Relaxed structures: Pm-3m BaMoO3(100) on P4/nmm LaOBr(001)

1 cell of BaMoO3(100) on 1 of LaOBr(001), with [001] along [100]; the film is strained by +2.8% and +2.8% in the plane and −1.7% along its normal. The learned potential PET-MAD placed the film on the substrate, for up to three pairs of terminations. DFT then relaxed up to 6 Å on each side of the interface, with the rest of the substrate held and the rest of the film rigid, and the same atoms of each slab alone.

The interface (3 Ba, 6 Br, 6 La, 3 Mo and 15 O atoms), relaxed in r2SCAN+rVV10:
33
Lattice="4.1433 0 0 0 4.1433 0 0 0 46.08" pbc="T T F"
Br 2.07 0.003 6.634
La 0.003 2.072 8.222
O 0.007 0.002 9.419
O 2.076 2.072 9.417
La 2.073 0.003 10.62
Br 0 2.072 12.111
Br 2.072 0 14.136
La 0 2.072 15.63
O 0 0 16.824
O 2.072 2.072 16.824
La 2.072 0 18.019
Br 0 2.072 19.512
Br 2.072 0 21.537
La 0 2.072 23.017
O 0 0 24.218
O 2.072 2.072 24.218
La 2.072 0 25.413
Br 0 2.072 26.896
O 4.14 0.007 29.592
Mo 0 2.074 29.613
O 2.065 2.076 29.592
Ba 2.069 0.004 31.426
O 4.141 2.076 31.591
Mo 4.14 2.076 33.549
O 4.14 0.005 33.555
O 2.069 2.076 33.555
Ba 2.066 0.002 35.476
O 4.142 2.078 35.507
O 0 0.003 37.517
O 2.071 2.076 37.516
Mo 4.141 2.076 37.507
Ba 2.071 0.004 39.328
O 4.141 2.074 39.466

The slab of P4/nmm LaOBr(001) alone (6 Br, 6 La and 6 O atoms), relaxed in r2SCAN+rVV10:
18
Lattice="4.1433 0 0 0 4.1433 0 0 0 33.6" pbc="T T F"
Br 2.07 0.003 6.607
La 0.003 2.072 8.195
O 0.007 0.002 9.392
O 2.076 2.072 9.39
La 2.073 0.003 10.593
Br 0 2.072 12.084
Br 2.072 0 14.11
La 0 2.072 15.603
O 0 0 16.797
O 2.072 2.072 16.797
La 2.072 0 17.992
Br 0 2.072 19.485
Br 2.072 0 21.51
La 0 2.071 23.01
O 2.073 2.071 24.204
O 0.002 4.143 24.204
La 2.072 0 25.396
Br 0.001 2.071 26.982

The strained slab of Pm-3m BaMoO3(100) alone (3 Ba, 3 Mo and 9 O atoms), relaxed in r2SCAN+rVV10:
15
Lattice="4.1433 0 0 0 4.1433 0 0 0 23.04" pbc="T T F"
O 4.138 0.005 6.591
O 2.064 2.076 6.591
Mo 4.137 2.077 6.64
Ba 2.065 0.005 8.43
O 4.138 2.076 8.583
O 4.137 0.004 10.552
O 2.066 2.075 10.552
Mo 4.137 2.076 10.557
Ba 2.062 0.002 12.477
O 4.139 2.078 12.507
O 4.14 0.003 14.517
O 2.068 2.076 14.517
Mo 4.138 2.076 14.507
Ba 2.068 0.004 16.329
O 4.138 2.074 16.467

The interface (3 Ba, 6 Br, 6 La, 3 Mo and 15 O atoms), relaxed in r2SCAN+rVV10:
33
Lattice="4.1433 0 0 0 4.1433 0 0 0 48" pbc="T T F"
Br 2.07 0.003 7.414
La 0.003 2.072 9.003
O 0.007 0.002 10.199
O 2.076 2.072 10.197
La 2.073 0.003 11.4
Br 0 2.072 12.892
Br 2.072 0 14.917
La 0 2.072 16.41
O 0 0 17.605
O 2.072 2.072 17.605
La 2.072 0 18.799
Br 0 2.072 20.293
Br 2.072 0 22.318
La 0 2.073 23.744
O 0.001 0.001 24.977
O 2.073 2.073 24.983
La 2.072 0.002 26.131
Br 0.002 2.074 27.794
O 0.02 0.012 30.736
Ba 2.087 2.089 30.786
Mo 0.017 0.015 32.685
O 2.089 0.017 32.698
O 0.016 2.087 32.704
O 0.02 0.013 34.727
Ba 2.09 2.086 34.715
Mo 0.017 0.016 36.672
O 2.091 0.018 36.678
O 0.018 2.086 36.679
Ba 2.065 2.113 38.72
O 0.037 4.139 38.658
O 2.138 0.039 40.636
Mo 4.081 0.106 40.555
O 4.142 2.037 40.641

The strained slab of Pm-3m BaMoO3(100) alone (3 Ba, 3 Mo and 9 O atoms), relaxed in r2SCAN+rVV10:
15
Lattice="4.1433 0 0 0 4.1433 0 0 0 23.04" pbc="T T F"
O 0.021 0.017 6.518
Ba 2.089 2.09 6.661
Mo 0.018 0.019 8.508
O 2.09 0.02 8.519
O 0.018 2.09 8.519
O 0.021 0.016 10.551
Ba 2.091 2.09 10.552
Mo 0.019 0.019 12.495
O 2.092 0.021 12.501
O 0.02 2.089 12.502
Ba 2.067 2.116 14.544
O 0.038 4.143 14.482
Mo 4.082 0.109 16.378
O 2.139 0.042 16.46
O 0 2.04 16.465
